Relaxed point defects in CaPd2As2 (I4/mmm)

Each is one defect in a periodic cell, named by the atoms that it adds and removes. Nearby atoms may have rearranged, and its site needn't be the most stable one. Unless it was free, the lattice is the bulk crystal's, which may come from another functional.

One Ca vacancy (As20Ca9Pd20), relaxed in r2SCAN:
49
Lattice="-8.5956 4.2978 0 -6.4467 -6.4467 -5.1207 -10.7446 -6.4467 5.1207" pbc="T T T"
As -8.582 -4.306 -3.901
As -12.903 -4.249 -3.901
Pd -10.7 -8.616 -2.578
Pd -17.179 -6.402 -2.584
Pd -12.907 -6.385 -2.568
Pd -10.739 -4.316 -2.596
Pd -8.579 -2.151 -2.581
Pd -10.75 -0.007 -2.57
Pd -8.602 -6.434 -2.532
Pd -15.036 -4.333 -2.536
Pd -6.455 -4.303 -2.527
Pd -12.902 -2.119 -2.536
As -19.347 -6.474 -1.253
As -15.074 -10.783 -1.208
As -15.044 -6.473 -1.219
As -10.755 -6.46 -1.241
As -15.043 -2.166 -1.221
As -10.74 -2.164 -1.249
As -6.443 -2.154 -1.216
As -10.728 2.141 -1.233
Ca -21.513 -8.591 -0.003
Ca -17.198 -8.621 0.002
Ca -12.893 -8.597 -0.008
Ca -17.192 -4.306 0
Ca -12.893 -4.298 0
Ca -8.595 -4.289 0
Ca -12.893 0.002 0.008
Ca -8.589 0.025 -0.002
Ca -4.274 -0.005 0.003
As -15.059 -10.737 1.233
As -19.344 -6.442 1.216
As -15.046 -6.431 1.249
As -10.744 -6.429 1.221
As -15.032 -2.136 1.241
As -10.743 -2.123 1.219
As -10.713 2.187 1.208
As -6.44 -2.122 1.253
Pd -12.885 -6.477 2.536
Pd -19.332 -4.293 2.527
Pd -10.751 -4.263 2.536
Pd -17.185 -2.161 2.532
Pd -15.037 -8.589 2.57
Pd -17.207 -6.444 2.581
Pd -15.048 -4.28 2.596
Pd -12.88 -2.211 2.568
Pd -8.608 -2.194 2.584
Pd -15.087 0.021 2.578
As -17.205 -4.29 3.901
As -12.884 -4.346 3.901
